Relaxed surfaces of ScIH2 (P21/c)

Miller indices refer to the conventional cell with roughly a = 8.1 Å, b = 5.7 Å, c = 6.8 Å, beta = 97.0°. A slab's termination, or an adsorbate's site, needn't be the most stable one. Unless it was free, the lattice is the bulk crystal's, which may come from another functional.

A (100) slab (16 H, 8 I and 8 Sc atoms), relaxed in r2SCAN:
32
Lattice="5.5694 0 0 0 6.6963 0 0 0 27.9882" pbc="T T F"
I 5.508 1.174 7.45
I 2.847 4.522 7.45
H 2.515 1.559 9.182
H 0.27 4.907 9.182
Sc 1.326 3.183 9.528
H 4.917 3.152 9.528
Sc 1.458 6.531 9.528
H 3.438 6.5 9.528
H 0.653 1.505 10.253
Sc 4.243 1.474 10.253
Sc 4.111 4.822 10.253
H 2.132 4.853 10.253
H 3.054 3.098 10.599
H 5.3 6.447 10.599
I 2.723 0.135 12.331
I 0.062 3.483 12.331
I 5.508 0.155 15.657
I 2.847 3.503 15.657
H 2.515 0.539 17.389
H 0.27 3.887 17.389
H 4.917 2.133 17.735
Sc 1.326 2.164 17.736
Sc 1.458 5.512 17.736
H 3.438 5.481 17.735
H 0.653 0.485 18.46
Sc 4.243 0.454 18.46
H 2.132 3.833 18.46
Sc 4.111 3.802 18.46
H 3.054 2.079 18.806
H 5.3 5.427 18.806
I 0.062 2.463 20.538
I 2.723 5.811 20.538
